Relaxed crystal structures

CoRh (Pmma), relaxed in PBEsol:
{"group": "Pmma", "cell": {"a": 4.136, "b": 2.634, "c": 4.444}, "sites": [["Co", "2e", 0.25, 0, 0.1619], ["Rh", "2f", 0.25, 0.5, 0.6782]]}

CoRh (Pmmn), relaxed in PBEsol:
{"group": "Pmmn", "origin": 2, "cell": {"a": 2.614, "b": 4.186, "c": 4.462}, "sites": [["Co", "2a", 0.25, 0.25, 0.0792], ["Rh", "2b", 0.25, 0.75, 0.4121]]}

CoRh (P4/nmm), relaxed in PBEsol:
{"group": "P4/nmm", "origin": 2, "cell": {"a": 2.616, "c": 7.062}, "sites": [["Co", "2c", 0.25, 0.25, 0.1113], ["Rh", "2c", 0.25, 0.25, 0.6362]]}

CoRh (Pmma), relaxed in PBEsol:
{"group": "Pmma", "cell": {"a": 8.329, "b": 2.629, "c": 4.407}, "sites": [["Co", "2a", 0, 0, 0], ["Co", "2e", 0.25, 0, 0.3401], ["Rh", "2d", 0, 0.5, 0.5], ["Rh", "2f", 0.25, 0.5, 0.8568]]}

CoRh (P63/mmc), relaxed in PBEsol:
{"group": "P6_3/mmc", "cell": {"a": 2.609, "c": 8.295}, "sites": [["Rh", "2a", 0, 0, 0], ["Co", "2c", "1/3", "2/3", 0.25]]}
